Relaxed structures from a DFT study of the midpoint of the slip by 1/3[1-100] on (0001) in a random hcp Ru0.917Ta0.083 alloy

They can include metastable forms and reference structures, such as a clean host or a free molecule. Learned potentials proposed many of the starting structures, and made any amorphous part.

The alloy (Ru66Ta6), relaxed in r2SCAN with the slip held at 50% of its length:
72
Lattice="8.174 -4.7193 0 0 9.4385 0 -0.6812 -0.3933 13.023" pbc="T T T"
Ta 7.484 2.752 1.142
Ru 0.656 0.432 1.206
Ru 2.007 2.85 1.239
Ru 3.404 5.156 1.238
Ru 2.081 7.456 1.247
Ru 4.807 -1.963 1.279
Ru 7.488 -2.004 1.291
Ru 3.455 0.339 1.295
Ru 6.116 0.381 1.288
Ru 4.746 2.733 1.283
Ru 0.681 5.085 1.269
Ru 6.119 5.13 1.289
Ta 2.045 1.2 3.343
Ru 2.039 5.893 3.345
Ru 7.473 -3.554 3.378
Ru 3.408 -1.216 3.4
Ru 6.141 -1.174 3.397
Ru 4.813 1.183 3.365
Ru 7.491 1.19 3.395
Ru 0.655 3.547 3.379
Ru 6.146 3.517 3.369
Ru 3.408 3.573 3.361
Ru 4.76 5.884 3.381
Ru 0.697 8.251 3.386
Ru 4.796 -1.988 5.502
Ru 7.496 -1.977 5.511
Ru 3.361 0.372 5.516
Ru 6.147 0.376 5.531
Ru 7.517 2.745 5.503
Ta 4.744 2.755 5.542
Ru 0.681 5.113 5.53
Ru 3.391 5.148 5.505
Ru 6.141 5.133 5.526
Ru 2.012 7.455 5.499
Ru 0.666 0.387 5.568
Ru 2.012 2.776 5.558
Ta 3.396 -1.166 7.607
Ru 7.473 -3.525 7.692
Ru 6.143 -1.167 7.704
Ru 2.013 1.198 7.69
Ru 4.806 1.19 7.723
Ru 7.479 1.186 7.69
Ru 0.671 3.55 7.694
Ru 6.136 3.543 7.723
Ru 3.4 3.56 7.728
Ru 2.041 5.878 7.688
Ru 4.759 5.871 7.675
Ru 0.662 8.266 7.707
Ru 7.538 -1.979 9.838
Ru 0.681 0.379 9.802
Ru 6.135 0.415 9.837
Ru 2.049 2.744 9.832
Ru 4.748 2.741 9.835
Ru 7.506 2.745 9.833
Ru 0.695 5.121 9.798
Ru 3.389 5.108 9.837
Ru 6.143 5.121 9.839
Ru 3.395 0.388 9.863
Ru 2.035 7.471 9.872
Ta 4.815 -1.974 9.983
Ru 7.461 -3.489 11.946
Ru 7.534 1.144 11.886
Ru 0.679 3.609 11.903
Ru 6.104 3.581 11.9
Ru 2.026 5.89 11.94
Ru 3.37 -1.234 12.03
Ru 6.222 -1.137 12.024
Ru 4.803 1.173 11.981
Ru 3.406 3.534 11.962
Ru 4.764 5.828 12.017
Ru 0.662 8.224 11.977
Ta 2.045 1.164 12.075

The alloy (Ru66Ta6), relaxed in r2SCAN with the slip held at 50% of its length:
72
Lattice="8.174 -4.7193 0 0 9.4385 0 0 -0.7865 13.0214" pbc="T T T"
Ru 6.815 -3.92 1.104
Ru 2.77 -1.593 1.08
Ru 5.449 -1.569 1.058
Ru 1.286 0.798 1.104
Ru 4.172 0.765 1.097
Ru 6.793 0.8 1.064
Ru 5.395 3.122 1.051
Ru 0.028 3.151 1.072
Ru 2.713 3.191 1.111
Ru 1.41 5.496 1.082
Ru 4.052 5.488 1.099
Ta 8.159 3.18 1.173
Ta 2.735 0.814 3.314
Ru 4.08 -1.595 3.414
Ru 6.859 -1.583 3.401
Ru 5.546 0.73 3.377
Ru 8.161 0.796 3.396
Ru 6.778 3.13 3.406
Ru 1.317 3.156 3.415
Ru 4.091 3.199 3.365
Ru 2.732 5.493 3.42
Ru 5.446 5.502 3.408
Ru 1.394 7.874 3.427
Ru 8.111 -3.94 3.451
Ru 5.479 -2.371 5.503
Ru 4.037 -0.018 5.508
Ru 6.834 -0.019 5.52
Ru 0.011 2.344 5.512
Ta 5.41 2.34 5.489
Ru 1.354 4.724 5.523
Ru 6.812 4.734 5.535
Ru 4.08 4.751 5.533
Ru 0.008 7.069 5.526
Ru 2.704 7.062 5.497
Ru 1.361 0.01 5.563
Ru 2.701 2.391 5.566
Ta 4.074 -1.554 7.592
Ru 8.167 0.789 7.647
Ru 8.149 -3.92 7.679
Ru 6.835 -1.561 7.651
Ru 2.695 0.816 7.678
Ru 5.49 0.804 7.704
Ru 6.816 3.14 7.69
Ru 1.349 3.157 7.667
Ru 4.083 3.164 7.701
Ru 2.712 5.477 7.676
Ru 5.445 5.477 7.651
Ru 1.337 7.875 7.666
Ru 1.353 -0.007 9.798
Ru 4.085 0.005 9.832
Ru 6.825 0.028 9.836
Ru 0.043 2.345 9.847
Ru 2.722 2.382 9.841
Ru 5.442 2.354 9.806
Ru 1.369 4.723 9.832
Ru 6.834 4.704 9.842
Ru 2.712 7.065 9.841
Ta 5.498 -2.385 9.925
Ru 4.06 4.716 9.857
Ru 0.012 7.07 9.877
Ru 0.01 5.498 11.945
Ru 8.154 -3.924 11.987
Ru 4.068 -1.597 12.007
Ru 6.836 -1.561 12.015
Ta 2.721 0.789 12.026
Ru 5.482 0.798 11.977
Ru 6.812 3.139 11.974
Ru 1.349 3.169 11.989
Ru 4.106 3.162 11.978
Ru 2.722 5.501 11.998
Ru 5.446 5.478 12.004
Ru 1.369 7.836 11.981

The alloy (Ru66Ta6), relaxed in r2SCAN with the slip held at 50% of its length:
72
Lattice="8.174 -4.7193 0 0 9.4385 0 0.6812 -0.3933 13.0248" pbc="T T T"
Ru 6.808 -3.907 1.101
Ru 2.737 -1.569 1.135
Ru 5.461 -1.573 1.085
Ru 8.207 -1.58 1.119
Ru 1.32 0.788 1.133
Ru 4.118 0.774 1.097
Ru 6.815 0.791 1.102
Ru 5.413 3.137 1.095
Ru 2.721 3.184 1.136
Ru 1.374 5.492 1.104
Ru 4.065 5.504 1.1
Ta 8.176 3.149 1.156
Ru 8.107 -3.147 3.241
Ru 4.142 -0.832 3.242
Ru 6.839 -0.751 3.185
Ru 5.475 1.559 3.175
Ru 4.129 3.975 3.239
Ru 6.797 4.004 3.211
Ru 2.721 6.259 3.188
Ru 5.411 6.272 3.181
Ru 8.18 1.543 3.28
Ta 2.698 1.555 3.276
Ru 1.359 3.961 3.265
Ru 1.392 8.617 3.346
Ru 6.195 -1.999 5.482
Ru 7.502 0.347 5.547
Ru 4.692 0.413 5.454
Ta 6.134 2.728 5.484
Ru 4.758 5.145 5.543
Ru 3.324 7.452 5.475
Ru 7.556 -4.3 5.577
Ru 0.685 2.714 5.56
Ru 3.387 2.805 5.578
Ru 2.036 5.136 5.569
Ru 0.674 7.485 5.59
Ru 2.02 0.373 5.654
Ta 4.755 -1.16 7.507
Ru 6.119 5.869 7.63
Ru 7.499 -1.172 7.663
Ru 0.661 1.197 7.708
Ru 3.398 1.212 7.687
Ru 6.156 1.189 7.675
Ru 4.77 3.549 7.69
Ru 7.487 3.535 7.705
Ru 2.029 3.555 7.669
Ru 0.671 5.9 7.679
Ru 3.404 5.889 7.674
Ru 2.03 8.261 7.702
Ru 7.512 -4.335 9.813
Ru 2.039 0.394 9.787
Ru 4.776 0.39 9.824
Ru 7.494 0.417 9.81
Ru 0.722 2.748 9.824
Ru 6.111 2.743 9.801
Ru 3.406 2.774 9.802
Ru 2.056 5.111 9.79
Ru 4.742 5.107 9.816
Ru 0.688 7.463 9.843
Ru 3.406 7.456 9.832
Ta 6.175 -1.987 9.888
Ru 2.055 8.231 11.948
Ru 4.748 -1.218 12.011
Ru 7.527 -1.171 12.028
Ru 0.655 1.195 11.986
Ta 3.41 1.178 12.013
Ru 6.172 1.192 11.973
Ru 7.483 3.54 11.975
Ru 2.024 3.561 11.987
Ru 4.788 3.558 11.977
Ru 0.684 5.885 11.95
Ru 3.401 5.907 12.003
Ru 6.129 5.87 12.01

The alloy (Ru66Ta6), relaxed in r2SCAN with the slip held at 50% of its length:
72
Lattice="8.174 -4.7193 0 0 9.4385 0 -0.6812 0.3933 13.0274" pbc="T T T"
Ru 6.813 -3.904 1.116
Ru 5.458 -1.575 1.103
Ru 1.315 0.798 1.111
Ru 4.135 0.766 1.113
Ru 6.811 0.781 1.112
Ru 0.026 3.13 1.131
Ru 5.409 3.132 1.122
Ru 2.717 3.21 1.101
Ru 1.381 5.49 1.111
Ru 4.073 5.502 1.104
Ta -0.008 7.881 1.103
Ru 2.738 7.855 1.115
Ru 4.101 -0.83 3.234
Ru 6.813 -0.795 3.243
Ru 5.512 1.58 3.223
Ru 4.083 3.956 3.244
Ru 2.725 6.279 3.206
Ru 1.38 -0.791 3.297
Ru -0.029 1.579 3.254
Ta 2.734 1.589 3.272
Ru 1.328 3.945 3.273
Ru 6.806 3.926 3.264
Ru 0.005 6.295 3.282
Ru 5.444 6.282 3.265
Ru 4.144 0.771 5.301
Ru 2.717 7.802 5.309
Ru 6.808 -3.883 5.384
Ru 5.438 -1.569 5.375
Ru 6.833 0.756 5.377
Ru -0.031 3.118 5.355
Ru 1.384 5.535 5.359
Ru 4.054 5.531 5.357
Ru 0.014 7.871 5.368
Ru 1.318 0.793 5.458
Ta 5.441 3.113 5.454
Ru 2.669 3.177 5.455
Ta 3.311 -0.339 7.488
Ru 7.481 -2.758 7.697
Ru 6.143 -0.372 7.682
Ru 2.038 1.973 7.746
Ru 7.491 1.956 7.713
Ru 3.453 4.348 7.684
Ru 6.143 4.34 7.737
Ru 0.69 4.351 7.663
Ru 2.032 6.642 7.706
Ru 4.771 6.671 7.673
Ru 0.654 9.036 7.718
Ru 4.771 1.977 7.758
Ru 6.155 -3.546 9.808
Ru 7.533 -1.189 9.816
Ru 0.669 1.179 9.798
Ru 3.413 1.174 9.834
Ru 6.129 1.191 9.804
Ru 4.753 3.54 9.831
Ru 7.491 3.524 9.838
Ru 2.045 3.57 9.798
Ru 0.693 5.893 9.8
Ru 3.386 5.901 9.804
Ru 2.051 8.239 9.817
Ta 4.81 -1.195 9.872
Ru 7.458 -2.734 11.949
Ru 7.493 1.948 11.932
Ru 0.654 4.345 11.938
Ru 3.43 4.346 11.935
Ru 6.119 4.332 11.936
Ru 0.696 9.012 11.92
Ru 3.388 -0.434 11.994
Ru 6.162 -0.387 11.995
Ta 2.049 1.97 12.025
Ru 4.813 1.98 11.963
Ru 2.042 6.688 11.96
Ru 4.77 6.657 12.001

The alloy (Ru66Ta6), relaxed in r2SCAN with the slip held at 50% of its length:
72
Lattice="8.174 -4.7193 0 0 9.4385 0 0 0.7865 13.02" pbc="T T T"
Ru 5.454 -1.571 1.069
Ru 1.311 0.804 1.09
Ru 4.137 0.761 1.082
Ru 6.805 0.774 1.097
Ru 0.029 3.128 1.1
Ru 5.406 3.122 1.103
Ru 2.713 3.208 1.066
Ta 8.165 3.153 1.086
Ru 1.389 5.497 1.075
Ru 4.075 5.514 1.087
Ru 6.813 5.537 1.078
Ru 2.745 7.858 1.109
Ru 6.822 -0.78 3.232
Ta 2.739 1.583 3.204
Ru 5.505 1.569 3.225
Ru 4.093 3.974 3.248
Ru 2.726 6.285 3.24
Ru 8.143 -3.141 3.269
Ru 4.09 -0.825 3.272
Ru 8.17 1.563 3.302
Ru 6.805 3.928 3.255
Ru 1.34 3.954 3.27
Ru 5.445 6.274 3.265
Ru 1.371 8.631 3.294
Ru 5.468 -1.578 5.362
Ru 1.354 0.787 5.44
Ru 4.048 0.764 5.368
Ru 6.815 0.769 5.414
Ru 0.005 3.134 5.367
Ru 2.706 3.164 5.416
Ru 1.366 5.505 5.401
Ru 4.086 5.54 5.412
Ru 6.809 5.524 5.409
Ru 0 7.863 5.413
Ru 2.707 7.855 5.399
Ta 5.425 3.127 5.454
Ru 8.159 -3.109 7.492
Ta 4.032 -0.834 7.511
Ru 6.883 -0.79 7.465
Ru 2.718 1.629 7.511
Ru 8.162 1.581 7.508
Ru 1.34 3.932 7.502
Ru 2.689 6.268 7.513
Ru 5.449 6.324 7.538
Ru 1.308 8.678 7.539
Ru 5.504 1.514 7.58
Ru 6.833 3.948 7.58
Ru 4.076 3.963 7.558
Ru 6.83 -3.191 9.806
Ru 1.319 1.524 9.759
Ru 4.098 1.558 9.788
Ru 6.833 1.613 9.845
Ru 0.067 3.914 9.85
Ru 5.397 3.905 9.839
Ru 2.726 3.988 9.832
Ru 1.374 6.29 9.84
Ru 4.053 6.293 9.825
Ru 2.69 -0.81 9.877
Ta 5.543 -0.732 9.858
Ru 0.026 8.65 9.904
Ru 8.15 -2.355 11.926
Ru 1.38 -0.017 11.943
Ru 5.47 2.367 11.95
Ru 1.333 4.737 11.948
Ru 4.116 4.747 11.947
Ru 5.446 -2.386 11.993
Ru 4.078 -0.039 11.979
Ru 6.834 0.003 11.972
Ta 2.729 2.363 11.951
Ru 6.796 4.722 11.956
Ru 0.008 7.074 11.969
Ru 2.735 7.072 11.962

The alloy (Ru66Ta6), relaxed in r2SCAN with the slip held at 50% of its length:
72
Lattice="8.174 -4.7193 0 0 9.4385 0 0.6812 0.3933 13.0205" pbc="T T T"
Ta 8.174 3.146 1.026
Ru 2.717 3.19 1.049
Ru 5.468 -1.572 1.124
Ru 8.186 -1.587 1.07
Ru 1.327 0.799 1.103
Ru 4.116 0.783 1.1
Ru 6.811 0.768 1.068
Ru 5.409 3.132 1.097
Ru 1.378 5.504 1.071
Ru 4.074 5.512 1.101
Ru 6.827 5.519 1.109
Ru 2.727 7.872 1.097
Ru 6.83 -0.774 3.202
Ta 2.722 1.587 3.205
Ru 5.51 1.562 3.206
Ru 6.818 3.92 3.223
Ru 1.337 3.954 3.237
Ru 4.085 3.971 3.215
Ru 2.722 6.284 3.213
Ru 5.444 6.273 3.226
Ru 8.147 -3.14 3.251
Ru 4.09 -0.823 3.267
Ru 8.173 1.564 3.252
Ru 1.371 8.636 3.266
Ru 5.483 -1.59 5.372
Ru 8.172 -1.58 5.384
Ru 4.052 0.767 5.38
Ru 6.823 0.764 5.417
Ta 5.428 3.141 5.395
Ru 8.195 3.136 5.387
Ru 2.692 3.166 5.428
Ru 1.355 5.505 5.412
Ru 4.077 5.537 5.406
Ru 6.818 5.532 5.402
Ru 2.703 7.849 5.375
Ru 1.339 0.79 5.455
Ta 4.085 -0.774 7.511
Ru 6.826 -0.765 7.532
Ru 2.701 1.595 7.53
Ru 8.162 1.588 7.54
Ru 1.351 3.934 7.537
Ru 2.71 6.257 7.523
Ru 5.437 6.284 7.544
Ru 8.148 -3.132 7.562
Ru 5.487 1.582 7.593
Ru 4.093 3.94 7.564
Ru 6.819 3.927 7.557
Ru 1.333 8.669 7.551
Ru 1.368 0.816 9.649
Ru 5.46 3.145 9.649
Ru 2.721 3.186 9.641
Ru 1.357 5.477 9.615
Ru 2.707 7.814 9.627
Ru 8.222 -1.583 9.656
Ru 4.063 0.746 9.664
Ru 6.832 0.826 9.688
Ru 8.201 3.176 9.707
Ru 4.041 5.521 9.657
Ru 6.832 5.491 9.663
Ta 5.499 -1.615 9.875
Ru 2.096 -0.411 11.882
Ta 3.444 1.983 11.947
Ru 0.69 6.643 11.936
Ru 7.475 -0.42 11.975
Ru 0.653 1.958 11.966
Ru 6.147 1.969 11.982
Ru 7.448 4.341 11.971
Ru 1.984 4.374 11.976
Ru 4.778 4.368 11.958
Ru 3.415 6.707 12.004
Ru 6.162 -2.815 12.076
Ru 4.781 -0.409 12.083

The alloy (Ru66Ta6), relaxed in r2SCAN with the slip held at 50% of its length:
72
Lattice="8.1729 -4.7186 0 0 9.4373 0 -0.6811 -0.3932 13.0279" pbc="T T T"
Ta 0.588 0.354 1.047
Ru 7.49 2.726 1.244
Ru 2.062 2.809 1.234
Ru 4.8 -2.01 1.303
Ru 7.511 -1.935 1.252
Ru 3.358 0.401 1.297
Ru 6.141 0.38 1.271
Ru 4.781 2.741 1.28
Ru 0.696 5.124 1.26
Ru 3.389 5.135 1.282
Ru 6.095 5.096 1.286
Ru 2.093 7.437 1.263
Ru 7.496 -3.519 3.373
Ru 3.392 -1.212 3.38
Ru 6.147 -1.185 3.352
Ta 2.065 1.21 3.442
Ru 4.796 1.194 3.364
Ru 7.497 1.185 3.368
Ru 0.661 3.546 3.375
Ru 3.44 3.548 3.376
Ru 6.146 3.521 3.372
Ru 2.033 5.908 3.374
Ru 4.77 5.897 3.405
Ru 0.702 8.243 3.373
Ru 4.741 -1.97 5.492
Ru 7.503 -1.996 5.515
Ru 0.653 0.379 5.545
Ta 6.129 0.39 5.547
Ru 4.77 2.772 5.507
Ru 7.492 2.772 5.528
Ru 0.703 5.111 5.504
Ru 3.384 5.11 5.488
Ru 6.141 5.089 5.504
Ru 2.049 7.459 5.52
Ru 3.404 0.364 5.558
Ru 2.039 2.782 5.582
Ru 2.04 1.164 7.638
Ru 7.517 -3.514 7.719
Ru 3.376 -1.178 7.717
Ru 6.152 -1.172 7.724
Ru 4.76 1.206 7.741
Ru 7.504 1.18 7.74
Ru 3.424 3.519 7.693
Ru 6.132 3.506 7.681
Ru 0.647 3.556 7.676
Ru 2.027 5.899 7.699
Ta 4.778 5.892 7.688
Ru 0.686 8.246 7.703
Ru 7.485 -1.96 9.813
Ru 0.68 0.37 9.84
Ru 3.409 0.393 9.845
Ru 6.11 0.397 9.847
Ru 4.792 2.767 9.845
Ru 7.476 2.752 9.839
Ru 6.133 5.096 9.845
Ru 2.053 7.466 9.789
Ru 4.739 -1.97 9.868
Ta 2.051 2.756 9.871
Ru 0.684 5.125 9.856
Ru 3.4 5.141 9.893
Ru 7.468 -3.464 11.882
Ru 4.792 5.853 11.95
Ru 0.699 8.195 11.891
Ru 6.158 -1.189 11.961
Ru 1.972 1.18 12.02
Ru 4.757 1.237 11.966
Ru 7.472 1.17 11.953
Ru 3.444 3.531 12.037
Ru 0.635 3.567 11.982
Ru 6.145 3.554 11.971
Ru 2.032 5.892 11.968
Ta 3.437 -1.149 12.08

The alloy (Ru66Ta6), relaxed in r2SCAN with the slip held at 50% of its length:
72
Lattice="8.1729 -4.7186 0 0 9.4373 0 0 -0.7864 13.019" pbc="T T T"
Ru 6.766 -3.936 1.074
Ru 5.464 -1.569 1.096
Ru 8.145 -1.535 1.083
Ta 1.3 0.798 1.062
Ru 4.162 0.833 1.093
Ru 6.785 0.769 1.052
Ru 2.719 3.135 1.099
Ru 5.484 3.13 1.093
Ru 8.156 3.099 1.104
Ru 1.391 5.501 1.069
Ru 4.086 5.507 1.105
Ru 2.723 -1.628 1.165
Ru 0.033 5.532 3.345
Ru 8.129 -3.933 3.432
Ru 4.127 -1.582 3.385
Ru 6.815 -1.627 3.376
Ta 2.797 0.746 3.436
Ru 5.504 0.821 3.379
Ru 1.335 3.15 3.398
Ru 4.095 3.177 3.385
Ru 6.808 3.154 3.423
Ru 2.681 5.53 3.403
Ru 1.342 7.877 3.41
Ru 5.48 5.49 3.455
Ru 5.423 -2.379 5.52
Ru 1.343 -0.007 5.548
Ru 4.096 -0.018 5.541
Ta 6.81 -0.013 5.499
Ru 0.026 2.331 5.515
Ru 5.441 2.374 5.505
Ru 1.373 4.715 5.494
Ru 4.063 4.72 5.501
Ru 6.819 4.699 5.533
Ru 0 7.091 5.53
Ru 2.725 7.082 5.524
Ru 2.715 2.385 5.57
Ru 2.721 0.775 7.626
Ru 4.109 3.118 7.646
Ru 4.058 -1.567 7.701
Ru 6.841 -1.564 7.676
Ru 0.023 0.81 7.702
Ru 5.448 0.814 7.721
Ru 6.81 3.108 7.662
Ru 1.328 3.16 7.658
Ru 0.013 5.502 7.696
Ru 2.699 5.512 7.654
Ta 5.455 5.498 7.677
Ru 1.365 7.854 7.66
Ru 8.156 -2.37 9.828
Ru 4.105 -0.005 9.814
Ru 6.808 -0.001 9.828
Ta 2.724 2.375 9.822
Ru 8.161 2.367 9.846
Ru 2.722 7.066 9.795
Ru 5.431 -2.356 9.871
Ru 1.344 -0.024 9.859
Ru 5.476 2.371 9.861
Ru 1.367 4.744 9.859
Ru 4.072 4.746 9.882
Ru 6.819 4.7 9.862
Ru 8.169 -3.91 11.975
Ta 4.048 -1.553 12.043
Ru 6.828 -1.557 11.971
Ru 2.686 0.822 11.983
Ru 5.468 0.816 11.965
Ru 6.82 3.144 12.016
Ru 1.359 3.155 12.003
Ru 4.113 3.151 12.026
Ru 0.001 5.501 11.972
Ru 2.728 5.491 11.995
Ru 5.447 5.486 11.984
Ru 1.343 7.833 11.958

The alloy (Ru66Ta6), relaxed in r2SCAN with the slip held at 50% of its length:
72
Lattice="8.1729 -4.7186 0 0 9.4373 0 0.6811 -0.3932 13.0236" pbc="T T T"
Ru 5.443 -1.591 1.11
Ru 8.173 -1.555 1.092
Ta 1.371 0.755 1.079
Ru 6.813 0.787 1.096
Ru 5.436 3.13 1.125
Ru 8.15 3.139 1.115
Ru 2.708 3.166 1.094
Ru 1.374 5.516 1.114
Ru 4.084 5.516 1.107
Ru 6.794 5.496 1.084
Ru 2.731 7.833 1.147
Ru 4.103 0.787 1.154
Ru 5.488 -3.159 3.229
Ru 8.165 -3.101 3.2
Ru 4.082 -0.849 3.226
Ru 6.787 -0.82 3.163
Ru 8.218 1.618 3.201
Ru 1.313 3.94 3.214
Ru 4.095 3.94 3.195
Ru 6.794 3.933 3.197
Ru 5.522 1.599 3.256
Ru 2.744 6.271 3.25
Ru 1.333 8.62 3.272
Ta 2.775 1.625 3.467
Ru 6.083 -1.963 5.481
Ru 4.721 0.391 5.517
Ta 7.468 0.365 5.471
Ru 0.704 2.712 5.54
Ru 6.163 2.813 5.537
Ru 2.036 5.099 5.529
Ru 4.721 5.113 5.495
Ru 7.567 5.063 5.51
Ru 3.387 -1.955 5.572
Ru 2.001 0.316 5.64
Ru 3.439 2.819 5.649
Ru 0.719 7.488 5.61
Ta 6.147 -3.542 7.604
Ru 4.754 -1.161 7.658
Ru 7.504 -1.169 7.666
Ru 0.696 1.196 7.707
Ru 3.405 1.164 7.668
Ru 6.116 1.192 7.688
Ru 4.81 3.536 7.667
Ru 7.493 3.506 7.668
Ru 2.009 3.557 7.668
Ru 0.676 5.879 7.685
Ru 3.383 5.896 7.671
Ru 2.049 8.248 7.711
Ru 6.119 -1.965 9.846
Ru 2.024 0.378 9.847
Ru 4.793 0.387 9.785
Ru 7.478 0.395 9.795
Ru 0.655 2.745 9.817
Ru 6.158 2.748 9.839
Ta 3.404 2.777 9.805
Ru 2.042 5.142 9.819
Ru 7.498 5.094 9.818
Ru 4.758 5.15 9.85
Ru 0.666 7.468 9.817
Ru 3.414 7.453 9.774
Ta 4.752 -1.153 12.005
Ru 7.521 -1.162 11.993
Ru 0.671 1.195 11.965
Ru 3.382 1.214 11.985
Ru 6.151 1.207 11.987
Ru 4.798 3.547 12.016
Ru 7.485 3.535 12.009
Ru 2.022 3.56 12.002
Ru 0.679 5.895 11.993
Ru 3.403 5.874 12.003
Ru 6.132 5.874 11.967
Ru 2.016 8.231 11.953

The alloy (Ru66Ta6), relaxed in r2SCAN with the slip held at 50% of its length:
72
Lattice="8.1729 -4.7186 0 0 9.4373 0 -0.6811 0.3932 13.0278" pbc="T T T"
Ta 1.342 0.747 1.017
Ru 5.46 -1.588 1.117
Ru 4.092 0.796 1.138
Ru 6.811 0.779 1.126
Ru 5.459 3.143 1.108
Ru 0.006 3.163 1.099
Ru 2.715 3.181 1.069
Ru 1.363 5.514 1.115
Ru 4.083 5.516 1.117
Ru 6.789 5.49 1.13
Ru -0.022 7.846 1.109
Ru 2.736 7.83 1.138
Ru 6.827 -0.782 3.235
Ru -0.009 1.579 3.25
Ru 5.482 1.598 3.228
Ru 1.336 3.949 3.234
Ru 4.107 3.926 3.228
Ru 2.723 6.29 3.241
Ru 5.46 6.284 3.242
Ru 4.087 -0.805 3.251
Ru 6.817 3.927 3.28
Ru 0.005 6.3 3.253
Ru 1.38 8.631 3.288
Ta 2.757 1.595 3.387
Ru 5.462 -1.575 5.302
Ru 0.023 3.117 5.344
Ru 1.396 5.514 5.344
Ru 4.069 5.484 5.303
Ru 2.748 -1.58 5.379
Ru 1.302 0.747 5.403
Ru 2.7 3.215 5.419
Ru 5.439 3.166 5.368
Ru 6.776 5.509 5.412
Ru -0.008 7.888 5.396
Ru 4.098 0.736 5.468
Ta 6.83 0.758 5.462
Ta 4.784 -2.757 7.602
Ru 2.091 1.913 7.607
Ru 0.592 4.359 7.644
Ru 7.545 -2.706 7.695
Ru 3.362 -0.42 7.75
Ru 4.815 2.001 7.701
Ru 3.433 4.307 7.667
Ru 6.139 4.29 7.697
Ru 2.02 6.677 7.685
Ru 0.654 9.041 7.726
Ru 6.099 -0.385 7.768
Ru 7.506 1.985 7.766
Ru 4.745 -1.195 9.845
Ru 7.464 -1.192 9.799
Ru 0.68 1.18 9.828
Ru 3.439 1.182 9.787
Ru 4.784 3.549 9.812
Ru 7.47 3.544 9.827
Ta 2.03 3.555 9.755
Ru 0.683 5.916 9.831
Ru 3.405 5.923 9.83
Ru 6.148 5.878 9.843
Ru 2.036 8.243 9.795
Ru 6.125 1.188 9.85
Ru 7.476 -2.73 11.936
Ru 4.786 2.003 11.935
Ru 4.77 6.653 11.95
Ru 0.654 9.018 11.922
Ta 3.393 -0.37 12.003
Ru 6.16 -0.378 11.987
Ru 2.021 2.004 11.966
Ru 7.49 1.963 11.964
Ru 0.661 4.338 11.973
Ru 3.438 4.332 11.997
Ru 6.123 4.324 11.991
Ru 2.042 6.659 11.962

The alloy (Ru66Ta6), relaxed in r2SCAN with the slip held at 50% of its length:
72
Lattice="8.1729 -4.7186 0 0 9.4373 0 0 0.7864 13.0265" pbc="T T T"
Ta 1.351 0.745 0.998
Ru 5.453 -1.585 1.091
Ru 4.098 0.788 1.1
Ru 6.809 0.776 1.093
Ru 8.148 3.127 1.067
Ru 0.006 3.169 1.097
Ru 2.719 3.181 1.059
Ru 5.455 3.154 1.092
Ru 1.365 5.505 1.077
Ru 4.082 5.516 1.092
Ru 6.785 5.489 1.084
Ru 2.735 7.832 1.125
Ru 8.164 -3.132 3.246
Ru 4.084 -0.819 3.231
Ru 6.822 -0.802 3.231
Ru 5.482 1.601 3.221
Ru 4.12 3.947 3.242
Ru 0.017 6.302 3.232
Ta 2.76 1.609 3.342
Ru 6.828 3.916 3.254
Ru 1.329 3.95 3.267
Ru 2.717 6.285 3.251
Ru 5.454 6.296 3.286
Ru 1.369 8.619 3.29
Ru 5.415 -1.579 5.362
Ru 1.346 0.766 5.414
Ru 4.085 0.757 5.445
Ta 6.815 0.774 5.431
Ru 0.008 3.112 5.405
Ru 2.717 3.169 5.419
Ru 5.455 3.158 5.378
Ru 8.17 3.165 5.407
Ru 1.372 5.508 5.406
Ru 4.082 5.518 5.382
Ru 6.801 5.495 5.393
Ru 2.743 7.854 5.411
Ru 6.86 -0.825 7.54
Ru 0.026 1.562 7.512
Ru 2.704 1.588 7.509
Ru 5.465 1.588 7.543
Ru 1.287 3.941 7.492
Ru 4.142 3.918 7.467
Ru 6.794 3.911 7.489
Ru 2.691 6.295 7.523
Ru 1.385 8.645 7.509
Ru 4.037 -0.757 7.56
Ru 0.028 6.315 7.576
Ta 5.45 6.277 7.622
Ta 2.739 3.969 9.719
Ru 2.679 -0.819 9.794
Ru 5.472 -0.794 9.815
Ru 4.137 1.587 9.797
Ru 8.157 3.918 9.812
Ru 6.852 -3.159 9.892
Ru 8.134 -0.772 9.87
Ru 1.322 1.566 9.865
Ru 6.775 1.551 9.852
Ru 5.485 3.949 9.857
Ru 1.377 6.296 9.877
Ru 4.055 6.323 9.914
Ru 8.165 -2.325 11.938
Ru 1.341 -0.025 11.923
Ta 4.077 0.013 11.937
Ru 5.459 2.396 11.942
Ru 5.455 -2.373 11.983
Ru 6.821 0.017 11.979
Ru 2.701 2.394 11.964
Ru 8.165 2.357 11.972
Ru 1.36 4.722 11.982
Ru 4.108 4.712 11.979
Ru 6.815 4.711 11.988
Ru 2.718 7.06 11.977
